Relaxed structures from a DFT study of a Ga dangling bond (backed by three N) near the interface of Al2O3 on Al0.25Ga0.75N(0001)

They can include metastable forms and reference structures, such as a clean host or a free molecule. Learned potentials proposed many of the starting structures, and made any amorphous part.

A reaction's end (Al71Ga56H5N75O80, net moment 1 μB), relaxed in r2SCAN:
287
Lattice="11.4785 0 0 -0.4415 11.47 0 -0.3357 -0.4538 23.5157" pbc="T T T"
N 3.492 0.888 0.02
N 5.577 3.178 0.043
N 8.722 2.397 0.15
N 2.528 4.001 0.124
N 10.947 4.796 0.114
N 7.843 5.495 0.068
N 0.799 10.093 0.064
N 0.356 1.684 0.197
N 4.71 6.291 0.204
N 6.919 8.592 0.187
N 6.535 0.164 0.316
N 1.733 7.082 0.276
N 10.039 7.843 0.325
N 3.944 9.328 0.257
N 9.112 10.921 0.333
Al 5.175 1.46 0.728
Ga 2.181 2.181 0.722
Ga 10.473 3.007 0.746
Ga 7.348 3.72 0.684
Ga 4.322 4.465 0.766
Ga 1.218 5.255 0.802
Ga 9.569 6 0.807
Ga 6.537 6.762 0.779
Al 3.485 7.573 0.846
Ga 0.353 8.354 0.849
Ga 2.564 10.625 0.759
Ga 10.955 11.341 0.806
Al 8.282 0.72 0.88
Ga 8.665 9.091 0.899
Al 5.662 9.837 0.858
N 5.171 1.394 2.674
N 2.153 2.171 2.699
N 10.514 2.972 2.702
N 7.397 3.728 2.688
N 4.314 4.493 2.727
N 6.52 6.801 2.735
N 3.396 7.562 2.733
N 5.658 9.896 2.746
N 2.551 10.672 2.722
N 10.948 11.374 2.75
N 8.238 0.685 2.76
N 1.239 5.307 2.756
N 9.611 6.016 2.761
N 0.394 8.309 2.79
N 8.723 9.093 2.817
Al 6.501 0.186 3.34
Al 3.443 0.934 3.335
Ga 0.366 1.702 3.347
Ga 8.735 2.478 3.349
Ga 5.636 3.196 3.316
Ga 2.547 3.979 3.34
Ga 3.868 9.367 3.346
Ga 10.95 4.75 3.373
Ga 7.831 5.506 3.352
Ga 4.75 6.285 3.351
Al 1.682 7.048 3.373
Ga 10.07 7.808 3.377
Ga 6.949 8.582 3.401
Ga 0.809 10.117 3.393
Ga 9.162 10.894 3.389
N 6.524 0.183 5.244
N 3.409 0.899 5.255
N 0.319 1.726 5.306
N 8.788 2.481 5.312
N 5.644 3.216 5.275
N 2.546 3.98 5.295
N 10.933 4.713 5.333
N 7.814 5.552 5.305
N 4.797 6.319 5.309
N 1.669 7.042 5.272
N 10.04 7.841 5.328
N 3.842 9.392 5.3
N 0.832 10.13 5.34
N 9.175 10.843 5.346
N 6.989 8.566 5.353
Ga -0.08 -0.076 5.949
Ga 8.289 0.686 5.921
Ga 5.177 1.434 5.901
Ga 2.103 2.196 5.943
Al 10.515 2.965 5.934
Ga 7.414 3.742 5.902
Ga 4.322 4.51 5.888
Ga 1.228 5.261 5.945
Ga 9.61 6.029 5.914
Al 6.532 6.81 5.905
Ga 3.432 7.586 5.915
Ga 0.351 8.332 5.934
Al 8.737 9.085 5.918
Ga 5.635 9.871 5.913
Al 2.555 10.636 5.927
N 10.517 2.917 7.841
N 4.278 4.5 7.831
N 6.539 6.813 7.793
N 8.757 9.091 7.812
N 2.576 10.614 7.831
N -0.043 -0.044 7.907
N 8.296 0.717 7.893
N 5.167 1.45 7.857
N 2.068 2.233 7.923
N 7.438 3.714 7.851
N 1.265 5.236 7.92
N 9.625 6.016 7.858
N 3.441 7.633 7.868
N 0.355 8.325 7.885
N 5.59 9.881 7.867
Al 8.764 2.487 8.423
Ga 5.637 3.242 8.44
Ga 4.764 6.306 8.411
Ga 6.968 8.618 8.437
Ga 6.502 0.195 8.49
Ga 3.402 0.929 8.521
Al 0.339 1.696 8.537
Al 2.58 3.976 8.478
Ga 10.924 4.731 8.498
Ga 7.846 5.529 8.464
Ga 1.688 7.063 8.505
Ga 10.068 7.795 8.501
Al 3.861 9.384 8.481
Ga 0.818 10.103 8.542
Ga 9.218 10.87 8.46
N 8.799 2.526 10.299
N 4.775 6.287 10.329
N 5.614 3.273 10.377
N 2.661 3.988 10.387
N 7.82 5.541 10.412
N 6.944 8.698 10.373
N 3.865 9.425 10.383
N 9.231 10.862 10.406
N 6.49 0.215 10.49
N 3.381 0.898 10.495
N 0.31 1.688 10.485
N 10.9 4.715 10.464
N 1.703 7.048 10.478
N 10.072 7.766 10.45
N 0.856 10.062 10.51
Ga 8.332 0.725 10.83
Ga 7.41 3.729 10.938
Ga 1.252 5.219 10.893
Al 4.391 4.57 10.98
Ga 6.51 6.862 10.962
Ga 3.503 7.599 10.987
Ga 8.753 9.097 10.99
Al 5.608 9.9 11.001
Ga 5.128 1.532 11.061
Ga 2.088 2.242 11.077
Al 10.487 2.954 11.051
Ga 0.348 8.272 11.148
Al 2.558 10.611 11.133
Ga -0.062 -0.165 11.195
Ga 9.555 6.01 11.161
O 8.92 1.028 12.567
O 4.765 4.77 12.729
O 1.221 5.041 12.725
O 6.61 7.334 12.727
O 5.348 9.878 12.744
O 7.336 3.332 12.76
O 3.87 7.442 12.791
O 9.045 8.997 12.827
O 4.699 2.05 12.875
O 10.473 3.082 12.854
O 2.6 10.798 12.936
H 6.759 0.699 13.031
O 1.858 2.452 12.989
O 9.024 6.127 12.981
O -0.243 10.733 12.995
H 8.866 0.245 13.123
O 0.231 7.899 13.052
Al 5.695 3.401 13.619
Al 8.168 7.647 13.565
Al 8.821 2.674 13.671
Al 0.526 3.626 13.682
Al 5.318 8.241 13.71
Al 3.968 5.98 13.825
Al 0.84 6.403 13.793
Al 4.173 10.691 13.843
Al 3.285 2.217 14.017
Al 10.567 9.204 13.959
Al 1.555 -0.272 14.211
O -0.35 5.333 14.583
Al 9.326 5.643 14.745
O 2.391 6.198 14.685
O 4.078 3.643 14.828
O 6.955 8.535 14.766
O 5.474 0.375 14.876
O 8.662 1.307 14.912
O 5.101 6.732 14.922
O 4.236 9.266 14.873
O 3.018 0.757 15.041
O 8.987 3.892 14.958
O 9.613 7.59 14.97
O 0.379 0.816 15.086
O 6.573 2.9 15.124
O 0.733 9.681 15.139
O 9.425 10.19 15.133
Al 10.144 0.42 15.424
O 0.882 3.359 15.418
Al 6.97 1.096 15.51
O 7.531 5.824 15.478
Al 7.96 9.516 15.884
Al 6.508 7.187 16.013
Al 7.506 4.108 16.131
Al -0.113 4.735 16.334
Al 4.446 0.757 16.391
Al 2.334 6.364 16.45
O 7.191 10.949 16.477
Al 0.574 1.93 16.582
Al 4.348 3.901 16.576
Al 4.025 9.021 16.57
O 9.738 5.655 16.783
O 2.497 8.112 16.755
Al 0.982 9.134 16.787
O 0.712 6.151 16.893
Al 9.661 7.445 16.884
O 10.385 1.185 16.953
O 7.985 8.111 16.979
O 6.096 1.323 17.1
O 3.799 2.309 17.126
O 5.932 4.457 17.22
O 5.304 7.93 17.223
O 3.259 5.137 17.31
O 10.795 8.782 17.292
O 3.918 10.651 17.313
O -0.215 3.398 17.552
O 8.482 3.683 17.636
Al 7.129 0.282 17.98
O 1.534 1.334 18.026
Al 9.598 2.376 17.978
O 1.556 9.815 18.382
Al 9.072 5.234 18.537
O 8.457 1.113 18.681
Al 3.26 2.243 18.813
O 9.725 7.09 18.834
Al 5.062 7.575 18.947
Al 5.889 4.545 19.038
Al 10.271 9.207 18.968
Al 1.516 -0.079 19.128
O 5.879 10.69 19.127
O 2.097 3.598 19.22
O 8.671 10.012 19.19
Al 4.067 10.561 19.232
O -0.636 10.916 19.214
Al 0.271 3.359 19.345
Al 2.922 5.223 19.251
O 4.648 5.915 19.322
O 3.733 8.72 19.271
O 1.68 6.558 19.362
O 3.405 0.533 19.485
O 10.538 2.072 19.516
O 4.786 3.193 19.529
O 10.634 4.831 19.491
Al 1.933 8.36 19.528
Al 9.839 0.39 19.562
O 7.529 5.107 19.567
Al -0.191 6.562 19.681
Al 7.104 9.589 19.726
O 6.493 7.997 19.808
O 0.104 8.417 19.946
O 1.581 -0.34 21.034
O 6.702 1.982 21.223
O 0.54 3.525 21.226
O 3.034 5.042 21.182
O 3.97 10.522 21.203
O 9.282 0.515 21.293
O 2.032 8.583 21.349
O 3.4 2.208 21.435
Al 5.22 2.852 21.412
O 5.79 4.673 21.429
O 8.923 3.76 21.475
Al 7.584 5.04 21.506
O 10.807 6.28 21.451
O 7.234 9.663 21.496
Al 3.182 0.38 21.556
O 8.013 6.835 21.603
O 4.815 7.556 21.602
O 10.015 9.191 21.622
Al 0.462 9.519 21.63
Al 10.582 4.459 21.711
Al 8.325 2.029 21.765
Al 2.232 3.557 21.757
Al 4.464 5.809 21.85
Al 6.617 7.984 21.757
Al 3.657 8.914 21.907
Al 9.623 7.452 22.013
Al 8.741 10.388 22.03
H 0.016 1.207 22.691
H 6.226 -0.305 22.805
H 1.365 6.65 22.77

A reaction's end (Al71Ga56H5N75O80, net moment 1 μB), relaxed in HSE06:
287
Lattice="11.4785 0 0 -0.4415 11.47 0 -0.3357 -0.4538 23.5157" pbc="T T T"
N 3.489 0.887 0.015
N 5.573 3.18 0.037
N 2.526 3.999 0.121
N 10.946 4.796 0.121
N 7.838 5.496 0.067
N 0.799 10.091 0.064
N 0.353 1.683 0.202
N 8.718 2.399 0.155
N 4.708 6.291 0.204
N 6.916 8.595 0.188
N 6.531 0.164 0.322
N 1.731 7.08 0.281
N 10.036 7.847 0.328
N 3.945 9.329 0.256
N 9.112 10.924 0.33
Al 5.17 1.459 0.729
Ga 2.178 2.179 0.725
Ga 7.343 3.719 0.69
Ga 10.471 3.005 0.755
Ga 4.316 4.464 0.768
Ga 1.218 5.254 0.809
Ga 9.565 6.001 0.812
Ga 6.535 6.764 0.783
Al 3.482 7.572 0.848
Ga 2.562 10.624 0.76
Ga 10.953 11.34 0.812
Al 8.278 0.719 0.885
Ga 0.352 8.351 0.854
Ga 8.662 9.095 0.902
Al 5.661 9.836 0.867
N 5.162 1.389 2.673
N 2.144 2.163 2.699
N 10.505 2.964 2.707
N 7.388 3.72 2.688
N 4.307 4.484 2.725
N 6.513 6.792 2.736
N 3.389 7.553 2.733
N 2.542 10.663 2.719
N 8.231 0.677 2.763
N 1.229 5.295 2.76
N 9.601 6.007 2.765
N 0.384 8.3 2.793
N 8.715 9.085 2.818
N 5.651 9.885 2.751
N 10.939 11.365 2.753
Al 6.492 0.177 3.339
Al 3.432 0.925 3.333
Ga 5.63 3.189 3.322
Ga 2.541 3.969 3.344
Ga 3.857 9.359 3.345
Ga 0.355 1.693 3.354
Ga 8.725 2.47 3.355
Ga 10.939 4.739 3.383
Ga 7.821 5.495 3.361
Ga 4.743 6.276 3.352
Al 1.673 7.037 3.374
Ga 10.059 7.798 3.382
Ga 6.944 8.57 3.405
Ga 0.8 10.109 3.395
Ga 9.153 10.884 3.394
N 6.51 0.166 5.243
N 3.392 0.885 5.251
N 0.301 1.712 5.314
N 8.771 2.463 5.318
N 5.637 3.204 5.283
N 2.536 3.965 5.297
N 10.915 4.691 5.344
N 7.8 5.527 5.317
N 4.785 6.302 5.31
N 1.654 7.021 5.272
N 10.025 7.822 5.334
N 3.826 9.373 5.296
N 0.815 10.114 5.341
N 6.977 8.546 5.357
N 9.161 10.825 5.351
Ga 8.275 0.668 5.923
Ga 5.161 1.421 5.891
Ga 2.086 2.182 5.942
Ga 7.406 3.718 5.926
Ga 4.309 4.495 5.891
Ga 1.212 5.239 5.948
Ga 9.594 6.01 5.922
Al 6.519 6.788 5.909
Ga 3.417 7.566 5.911
Ga 0.338 8.313 5.931
Al 8.724 9.067 5.924
Ga 5.618 9.851 5.902
Al 2.54 10.619 5.916
Ga 11.382 -0.091 5.953
Al 10.491 2.943 5.95
N 5.14 1.436 7.847
N 4.259 4.48 7.837
N 6.522 6.784 7.802
N 8.742 9.074 7.826
N 2.554 10.591 7.82
N -0.062 -0.064 7.915
N 8.27 0.683 7.9
N 2.045 2.215 7.925
N 10.478 2.882 7.872
N 7.433 3.677 7.894
N 1.239 5.206 7.929
N 9.607 5.989 7.869
N 3.42 7.602 7.868
N 0.338 8.297 7.884
N 5.565 9.853 7.856
Ga 5.614 3.222 8.44
Ga 4.745 6.281 8.416
Ga 6.944 8.596 8.423
Ga 6.467 0.172 8.463
Ga 3.378 0.906 8.501
Al 0.322 1.675 8.541
Al 8.739 2.423 8.473
Al 2.561 3.955 8.482
Ga 10.898 4.697 8.509
Ga 7.832 5.506 8.478
Ga 1.666 7.031 8.504
Ga 10.053 7.766 8.495
Al 3.835 9.356 8.453
Ga 0.798 10.076 8.527
Ga 9.2 10.857 8.467
N 4.757 6.264 10.344
N 6.418 0.183 10.441
N 8.758 2.392 10.41
N 5.594 3.255 10.385
N 2.648 3.963 10.4
N 7.798 5.514 10.438
N 6.916 8.685 10.365
N 3.825 9.389 10.358
N 9.224 10.842 10.434
N 3.354 0.87 10.479
N 0.296 1.663 10.501
N 10.856 4.666 10.488
N 1.677 7.004 10.486
N 10.056 7.725 10.455
N 0.836 10.023 10.498
Ga 8.245 0.579 10.898
Ga 7.39 3.692 10.929
Ga 1.22 5.175 10.892
Ga 8.744 9.051 10.945
Al 5.542 9.877 10.945
Ga 5.095 1.505 11.018
Al 4.375 4.549 10.996
Ga 6.488 6.852 10.969
Ga 3.473 7.573 10.967
Ga 2.077 2.213 11.062
Al 10.459 2.904 11.063
Ga 0.332 8.237 11.143
Al 2.532 10.582 11.102
Ga -0.05 -0.198 11.177
Ga 9.53 5.983 11.187
O 8.01 -0.238 12.717
O 1.156 4.982 12.731
O 6.582 7.399 12.726
O 5.313 9.98 12.727
O 7.35 3.315 12.759
O 4.753 4.76 12.767
O 3.879 7.501 12.774
O 9.026 9.016 12.819
O 4.751 2.001 12.856
O 10.417 2.981 12.889
H 8.224 10.515 12.926
O 2.552 10.761 12.895
H 6.668 10.812 12.852
O 1.888 2.411 13.002
O 8.984 6.147 13.029
O -0.27 10.725 13.001
O 0.22 7.874 13.054
Al 5.702 3.37 13.641
Al 8.137 7.67 13.565
Al 0.538 3.546 13.665
Al 5.295 8.326 13.707
Al 8.784 2.916 13.786
Al 4.008 6.056 13.795
Al 0.846 6.375 13.783
Al 4.092 10.813 13.885
Al 3.341 2.153 13.984
Al 10.59 9.178 13.975
Al 1.129 11.13 14.169
O 8.749 1.34 14.616
O -0.366 5.405 14.617
O 2.424 6.174 14.646
O 5.617 0.405 14.827
Al 9.341 5.759 14.817
O 6.967 8.613 14.759
O 3.194 0.621 14.945
O 4.171 3.503 14.856
O 5.107 6.819 14.914
O 4.234 9.345 14.867
O 9.591 7.658 14.993
O 0.494 0.803 15.085
O 6.725 2.94 15.098
O 9.039 4.014 15.078
O 0.735 9.635 15.123
O 9.479 10.232 15.095
Al 10.207 0.48 15.26
Al 7.103 1.119 15.447
O 0.845 3.369 15.401
O 7.523 5.894 15.546
Al 8.031 9.569 15.858
Al 6.511 7.276 16.014
Al 7.511 4.177 16.202
Al -0.115 4.768 16.332
Al 4.583 0.762 16.371
Al 2.37 6.354 16.418
O 7.324 11.052 16.418
Al 0.571 1.954 16.574
Al 4.368 3.857 16.598
Al 4.032 9.047 16.562
O 2.523 8.11 16.723
O 10.336 1.309 16.782
O 9.75 5.73 16.828
Al 0.989 9.106 16.778
O 0.756 6.158 16.88
Al 9.641 7.501 16.941
O 6.196 1.361 17.047
O 7.985 8.203 16.989
O 3.834 2.254 17.131
O 5.941 4.427 17.242
O 5.313 7.967 17.226
O 3.281 5.114 17.281
O 10.801 8.805 17.311
O 3.983 10.675 17.305
O -0.191 3.435 17.556
O 8.511 3.727 17.673
Al 7.196 0.306 17.947
O 1.529 1.34 18.005
Al 9.634 2.409 17.96
O 1.571 9.812 18.355
Al 9.084 5.265 18.572
O 8.513 1.133 18.659
Al 3.266 2.238 18.813
O 9.727 7.14 18.875
Al 5.069 7.598 18.95
Al 10.286 9.231 18.996
Al 1.535 -0.078 19.105
Al 5.889 4.558 19.069
O 5.92 10.724 19.093
O 2.11 3.604 19.208
Al 2.931 5.229 19.248
O 8.689 10.041 19.218
Al 4.101 10.582 19.226
O -0.623 10.942 19.191
Al 0.286 3.392 19.343
O 4.649 5.934 19.297
O 3.746 8.748 19.259
O 1.692 6.575 19.361
O 3.406 0.529 19.47
O 10.577 2.082 19.485
O 4.782 3.203 19.526
O 10.648 4.865 19.491
Al 1.952 8.379 19.53
Al 9.862 0.415 19.578
O 7.531 5.133 19.579
Al -0.178 6.589 19.701
Al 7.118 9.615 19.732
O 6.495 8.028 19.808
O 0.128 8.441 19.958
O 1.592 -0.345 21.018
O 6.712 2.014 21.216
O 0.549 3.554 21.217
O 3.047 5.042 21.172
O 3.989 10.535 21.193
O 9.291 0.538 21.296
O 2.053 8.595 21.346
O 3.4 2.206 21.424
Al 5.22 2.859 21.424
O 5.788 4.685 21.411
O 8.933 3.773 21.476
Al 7.586 5.05 21.523
O 10.81 6.296 21.46
O 7.236 9.68 21.5
Al 3.184 0.378 21.555
O 8.011 6.848 21.608
O 4.82 7.562 21.594
O 10.019 9.202 21.616
Al 0.479 9.523 21.635
Al 10.588 4.474 21.727
Al 8.324 2.046 21.778
Al 2.24 3.562 21.756
Al 6.621 7.998 21.761
Al 4.465 5.817 21.856
Al 3.671 8.927 21.909
Al 9.621 7.465 22.019
Al 8.747 10.402 22.029
H 0.008 1.205 22.699
H 6.224 -0.312 22.814
H 1.364 6.648 22.778

A reaction's end (Al71Ga56H5N75O80, net moment 1 μB), relaxed in HSE06:
287
Lattice="11.4785 0 0 -0.4415 11.47 0 -0.3357 -0.4538 23.5157" pbc="T T T"
N 3.489 0.89 0.022
N 5.573 3.182 0.049
N 2.527 4.003 0.122
N 10.945 4.797 0.12
N 7.838 5.498 0.075
N 0.798 10.094 0.07
N 0.353 1.687 0.205
N 8.719 2.4 0.157
N 4.705 6.293 0.214
N 6.916 8.595 0.192
N 6.53 0.166 0.322
N 1.729 7.086 0.285
N 10.036 7.847 0.329
N 3.942 9.329 0.261
N 9.111 10.924 0.334
Al 5.17 1.464 0.731
Ga 2.179 2.184 0.724
Ga 7.344 3.722 0.687
Ga 10.47 3.01 0.753
Ga 4.316 4.467 0.77
Ga 1.217 5.258 0.803
Ga 9.565 6.004 0.808
Ga 6.533 6.766 0.784
Ga 2.562 10.628 0.761
Ga 10.952 11.345 0.81
Al 8.277 0.721 0.882
Al 3.48 7.576 0.853
Ga 0.349 8.357 0.855
Ga 8.662 9.096 0.901
Al 5.659 9.839 0.864
N 5.16 1.403 2.675
N 2.143 2.18 2.7
N 10.505 2.981 2.707
N 7.387 3.737 2.689
N 4.304 4.501 2.729
N 6.511 6.809 2.739
N 3.386 7.57 2.738
N 2.54 10.679 2.721
N 8.23 0.692 2.762
N 1.229 5.314 2.757
N 9.601 6.025 2.764
N 0.382 8.318 2.796
N 8.714 9.101 2.818
N 5.649 9.901 2.75
N 10.938 11.381 2.753
Al 6.491 0.194 3.337
Al 3.431 0.942 3.333
Ga 8.723 2.487 3.349
Ga 5.626 3.205 3.315
Ga 2.538 3.988 3.341
Ga 3.855 9.377 3.346
Ga 0.355 1.709 3.35
Ga 10.939 4.76 3.375
Ga 7.821 5.515 3.353
Ga 4.741 6.294 3.351
Al 1.67 7.056 3.375
Ga 10.058 7.817 3.381
Ga 6.942 8.589 3.402
Ga 0.799 10.127 3.397
Ga 9.152 10.901 3.391
N 6.508 0.196 5.241
N 3.391 0.912 5.25
N 0.301 1.739 5.308
N 8.769 2.495 5.31
N 5.629 3.232 5.273
N 2.531 3.995 5.294
N 10.916 4.727 5.334
N 7.799 5.565 5.307
N 4.781 6.332 5.309
N 1.652 7.054 5.274
N 10.024 7.857 5.332
N 3.824 9.404 5.298
N 0.813 10.145 5.343
N 9.159 10.857 5.347
N 6.975 8.58 5.353
Ga 8.272 0.701 5.918
Ga 5.159 1.449 5.891
Ga 2.086 2.211 5.936
Al 10.493 2.98 5.931
Ga 7.398 3.756 5.902
Ga 4.306 4.525 5.885
Ga 1.211 5.273 5.945
Ga 9.593 6.045 5.915
Al 6.516 6.825 5.903
Ga 3.415 7.599 5.913
Ga 0.336 8.347 5.937
Al 8.721 9.102 5.923
Ga 5.617 9.883 5.904
Al 2.538 10.65 5.923
Ga 11.378 -0.062 5.955
N 5.139 1.473 7.842
N 10.488 2.938 7.837
N 4.256 4.52 7.826
N 6.517 6.834 7.79
N 8.738 9.119 7.821
N 2.551 10.631 7.826
N -0.073 -0.025 7.915
N 8.267 0.737 7.888
N 2.048 2.252 7.909
N 7.416 3.735 7.85
N 1.24 5.253 7.92
N 9.607 6.04 7.857
N 3.418 7.646 7.867
N 0.336 8.344 7.888
N 5.567 9.894 7.853
Al 8.736 2.503 8.424
Ga 5.613 3.261 8.433
Ga 4.744 6.322 8.41
Ga 6.946 8.641 8.432
Ga 6.467 0.211 8.47
Ga 3.378 0.947 8.509
Al 0.318 1.724 8.522
Al 2.558 3.995 8.471
Ga 10.898 4.747 8.496
Ga 7.827 5.553 8.454
Ga 1.665 7.079 8.508
Ga 10.047 7.819 8.502
Al 3.838 9.401 8.468
Ga 0.794 10.124 8.541
Ga 9.183 10.903 8.474
N 8.761 2.544 10.305
N 4.754 6.304 10.33
N 6.434 0.227 10.439
N 5.588 3.296 10.368
N 2.636 4.008 10.378
N 7.8 5.579 10.396
N 6.923 8.726 10.368
N 3.835 9.441 10.368
N 9.176 10.912 10.439
N 3.353 0.918 10.48
N 0.296 1.734 10.456
N 10.865 4.735 10.464
N 1.677 7.062 10.483
N 10.049 7.798 10.451
N 0.818 10.093 10.513
Ga 8.253 0.756 10.841
Ga 7.379 3.776 10.932
Ga 1.221 5.228 10.889
Ga 5.107 1.544 11.028
Al 10.449 2.969 11.043
Al 4.361 4.585 10.979
Ga 6.49 6.893 10.95
Ga 3.482 7.622 10.973
Ga 8.729 9.126 11.005
Al 5.577 9.928 10.984
Ga 2.069 2.262 11.064
Al 2.536 10.631 11.12
Ga -0.094 -0.113 11.176
Ga 9.529 6.038 11.154
Ga 0.324 8.29 11.157
O 8.212 1.114 12.651
O 4.682 4.766 12.744
O 1.163 4.992 12.714
O 6.6 7.364 12.716
O 5.351 9.924 12.732
H 10.719 0.501 12.797
O 7.294 3.535 12.762
O 3.876 7.5 12.773
O 9.052 8.992 12.837
O 4.74 2.017 12.852
O 10.401 3.007 12.852
O 2.608 10.79 12.919
O 1.87 2.43 12.989
O 9.017 6.148 12.984
O -0.161 10.611 13.031
O 0.226 7.857 13.053
H 8.452 0.355 13.185
Al 5.682 3.402 13.62
Al 8.155 7.652 13.554
Al 8.686 2.709 13.698
Al 0.482 3.571 13.669
Al 5.327 8.297 13.696
Al 3.981 6.052 13.789
Al 0.834 6.359 13.787
Al 4.184 10.745 13.845
Al 3.32 2.16 13.983
Al 10.568 9.123 14.002
Al 1.183 11.115 14.248
O -0.363 5.317 14.582
Al 9.325 5.654 14.743
O 2.407 6.174 14.651
O 4.152 3.522 14.846
O 6.979 8.549 14.763
O 5.567 0.38 14.856
O 8.754 1.294 14.921
O 5.107 6.774 14.905
O 4.253 9.304 14.868
O 3.121 0.676 15.002
O 9 3.911 14.971
O 9.633 7.59 14.98
O 0.475 0.754 15.125
O 6.689 2.864 15.063
O 0.78 9.608 15.165
O 9.476 10.171 15.156
Al 10.218 0.402 15.414
O 0.841 3.325 15.404
Al 7.05 1.075 15.511
O 7.533 5.829 15.496
Al 8.002 9.51 15.884
Al 6.521 7.205 16
Al 7.532 4.102 16.135
Al -0.117 4.721 16.325
Al 4.527 0.737 16.376
Al 2.362 6.333 16.423
O 7.235 10.942 16.478
Al 0.602 1.917 16.599
Al 4.36 3.845 16.585
Al 4.048 9.016 16.559
O 9.749 5.65 16.797
O 0.737 6.137 16.848
O 2.54 8.076 16.758
Al 1.009 9.071 16.808
O 10.431 1.181 16.945
Al 9.67 7.433 16.904
O 8.003 8.112 16.978
O 6.154 1.323 17.086
O 3.822 2.253 17.137
O 5.947 4.399 17.207
O 5.326 7.93 17.221
O 3.27 5.094 17.288
O 10.816 8.754 17.314
O 3.959 10.641 17.316
O -0.186 3.398 17.564
O 8.51 3.671 17.641
Al 7.163 0.268 17.978
Al 9.633 2.364 17.972
O 1.556 1.33 18.052
O 1.574 9.786 18.387
Al 9.085 5.216 18.546
O 8.493 1.098 18.67
Al 3.259 2.217 18.818
O 9.733 7.074 18.847
Al 5.074 7.57 18.943
Al 5.896 4.529 19.026
Al 10.291 9.202 18.981
Al 1.538 -0.102 19.133
O 5.903 10.688 19.129
O 2.111 3.587 19.232
Al 2.937 5.208 19.247
O 8.691 10.002 19.211
Al 4.089 10.548 19.235
O -0.618 10.908 19.219
O 4.659 5.905 19.29
O 3.747 8.711 19.282
Al 0.284 3.356 19.354
O 1.683 6.545 19.356
O 3.418 0.509 19.495
O 10.557 2.065 19.518
O 4.789 3.19 19.528
O 10.642 4.823 19.503
Al 1.947 8.344 19.542
Al 9.86 0.386 19.571
O 7.531 5.091 19.565
Al -0.188 6.554 19.695
Al 7.12 9.583 19.734
O 6.494 7.998 19.816
O 0.114 8.405 19.962
O 1.596 -0.357 21.037
O 6.706 1.996 21.23
O 0.547 3.529 21.232
O 3.05 5.037 21.178
O 3.983 10.513 21.21
O 9.284 0.516 21.295
O 3.406 2.2 21.433
Al 5.221 2.856 21.413
O 5.789 4.675 21.434
O 2.041 8.571 21.357
O 8.926 3.759 21.484
Al 7.583 5.035 21.511
O 10.803 6.276 21.459
O 7.244 9.655 21.502
Al 3.193 0.369 21.557
O 8.012 6.831 21.607
O 4.82 7.547 21.608
O 10.023 9.189 21.63
Al 0.472 9.51 21.637
Al 10.583 4.457 21.716
Al 8.324 2.03 21.774
Al 2.242 3.554 21.752
Al 6.619 7.98 21.763
Al 4.468 5.805 21.865
Al 3.665 8.908 21.911
Al 9.621 7.451 22.018
Al 8.747 10.386 22.031
H 0.009 1.212 22.702
H 6.22 -0.307 22.814
H 1.365 6.659 22.782
